Relaxed point defects in SbTe2F6 (P-1)

Each is one defect in a periodic cell, named by the atoms that it adds and removes. Nearby atoms may have rearranged, and its site needn't be the most stable one. Unless it was free, the lattice is the bulk crystal's, which may come from another functional.

One interstitial H atom (F36HSb6Te12, charge +1), loosely relaxed in r2SCAN+rVV10:
55
Lattice="-0.1787 5.6381 -7.9338 7.0544 7.8384 0.0505 9.0361 -7.78 0.03" pbc="T T T"
F 6.288 0.242 -7.406
F 4.626 4.23 -7.356
F 6.316 11.969 -7.417
F 10.013 4.232 -7.347
F 8.114 8.099 -7.344
F 2.817 7.798 -7.217
Sb 6.456 7.443 -6.778
F 1.653 5.511 -6.658
H 3.729 7.294 -6.713
F 5.684 9.155 -6.705
Sb 9.993 -0.511 -6.611
F 12.487 5.635 -6.595
F 7.002 5.65 -6.632
Sb 11.739 7.388 -6.612
F 4.032 1.322 -6.512
F 9.628 1.329 -6.532
F 4.619 6.849 -6.151
F 8.333 -1.028 -5.93
F 10.162 6.741 -5.788
Te 1.435 2.803 -5.467
Te 6.848 2.799 -5.506
Te 12.17 2.969 -5.383
F 10.742 -0.338 -4.867
F 5.456 -0.22 -4.917
F 6.897 7.646 -4.947
Te 8.546 4.557 -4.361
Te 3.156 4.515 -4.326
Te 13.946 4.646 -4.285
Te 1.951 1.04 -3.487
Te 7.369 1.092 -3.487
Te 12.65 1.233 -3.363
F 5.04 5.924 -2.981
F 8.814 -1.902 -2.928
F 10.443 5.877 -2.859
Te 3.753 2.715 -2.414
Te 9.073 2.851 -2.355
Te 14.426 2.919 -2.286
F 5.706 -1.053 -1.959
F 11.1 -0.959 -1.954
F 7.373 6.763 -2.009
F 6.422 4.334 -1.394
F 10.232 -3.415 -1.288
Sb 4.128 -1.716 -1.156
Sb 9.535 -1.659 -1.16
F 3.393 0.054 -1.18
F 8.734 0.075 -1.167
F 14.111 0.105 -1.167
F 11.856 4.359 -1.202
Sb 5.782 6.114 -1.216
F 5.962 1.505 -0.566
F 9.702 -6.255 -0.476
F 7.927 -2.395 -0.471
F 13.207 -2.365 -0.483
F 11.193 1.504 -0.4
F 9.564 5.453 -0.386

One interstitial H atom (F36HSb6Te12, charge -1), loosely relaxed in r2SCAN+rVV10:
55
Lattice="-0.1787 5.6381 -7.9338 7.0544 7.8384 0.0505 9.0361 -7.78 0.03" pbc="T T T"
F 3.509 8.46 -7.731
F 6.376 11.94 -7.496
F 4.763 4.145 -7.412
H 4.351 8.796 -7.416
F 6.243 0.339 -7.288
F 10.044 4.175 -7.341
F 8.128 8.031 -7.177
Sb 10.001 -0.368 -6.831
F 5.697 9.004 -6.769
F 1.795 5.618 -6.566
Sb 6.501 7.251 -6.628
F 3.902 1.303 -6.529
F 8.701 1.609 -6.533
F 7.285 5.539 -6.452
F 12.527 5.692 -6.546
Sb 11.705 7.404 -6.549
F 4.833 6.629 -6.003
F 8.491 -1.054 -5.86
F 10.146 6.676 -5.768
Te 7.182 2.596 -5.558
Te 1.265 2.939 -5.481
Te 12.092 2.946 -5.453
F 5.336 -0.144 -4.834
F 10.714 0.12 -4.75
F 6.95 7.695 -4.832
Te 3.14 4.617 -4.574
Te 8.771 4.409 -4.284
Te 13.966 4.538 -4.313
Te 1.898 1.2 -3.506
Te 12.382 1.16 -3.477
Te 7.324 1.059 -3.355
F 5.104 5.812 -3.052
F 8.866 -2.016 -2.907
F 10.422 5.988 -2.875
Te 3.885 2.816 -2.697
Te 14.384 2.719 -2.371
Te 9.263 2.657 -2.244
F 7.416 6.714 -2.118
F 5.755 -1.124 -2.015
F 11.159 -1.115 -1.919
F 6.495 4.303 -1.415
F 14.042 0.006 -1.269
F 11.737 4.351 -1.28
Sb 5.841 6.085 -1.293
F 10.206 -3.53 -1.179
Sb 4.148 -1.672 -1.18
F 3.533 0.132 -1.187
Sb 9.555 -1.753 -1.15
F 8.837 0.016 -1.149
F 9.303 -6.614 -0.563
F 13.292 -2.416 -0.511
F 6.194 1.268 -0.483
F 7.893 -2.34 -0.444
F 11.239 1.451 -0.359
F 9.571 5.586 -0.371

One interstitial H atom (F36HSb6Te12, atomic moments summing to 0.6 μB), loosely relaxed in r2SCAN+rVV10:
55
Lattice="-0.1787 5.6381 -7.9338 7.0544 7.8384 0.0505 9.0361 -7.78 0.03" pbc="T T T"
F 3.396 8.457 -7.751
F 4.807 4.122 -7.454
F 6.415 11.917 -7.492
H 4.25 8.78 -7.439
F 10.041 4.188 -7.339
F 8.065 8.086 -7.26
F 6.247 0.389 -7.23
Sb 9.968 -0.392 -6.81
F 5.598 9.01 -6.827
Sb 6.467 7.291 -6.649
F 3.886 1.324 -6.522
F 1.834 5.663 -6.527
F 12.529 5.722 -6.501
Sb 11.702 7.431 -6.522
F 8.594 1.705 -6.447
F 7.291 5.601 -6.417
F 4.822 6.644 -5.986
F 8.447 -1.093 -5.858
F 10.126 6.708 -5.767
Te 7.125 2.654 -5.561
Te 1.315 2.959 -5.451
Te 12.063 2.985 -5.446
F 6.928 7.811 -4.877
F 5.318 -0.106 -4.801
F 10.599 0.191 -4.685
Te 3.258 4.582 -4.57
Te 14.07 4.424 -4.35
Te 8.757 4.47 -4.296
Te 1.889 1.204 -3.46
Te 12.221 1.189 -3.425
Te 7.344 1.046 -3.343
F 5.176 5.776 -3.062
F 8.86 -2.047 -2.898
F 10.441 5.952 -2.909
Te 3.959 2.754 -2.692
Te 9.291 2.67 -2.282
Te 14.334 2.655 -2.327
F 5.779 -1.165 -2.077
F 7.462 6.715 -2.125
F 11.165 -1.149 -1.92
F 6.599 4.29 -1.429
F 14.07 -0.033 -1.274
F 11.766 4.321 -1.332
Sb 5.899 6.059 -1.298
Sb 4.18 -1.701 -1.215
F 8.856 0.018 -1.194
F 3.558 0.099 -1.22
F 10.185 -3.549 -1.143
Sb 9.555 -1.764 -1.145
F 9.367 -6.686 -0.558
F 13.357 -2.475 -0.531
F 6.15 1.238 -0.486
F 7.889 -2.316 -0.415
F 9.614 5.544 -0.393
F 11.271 1.478 -0.348
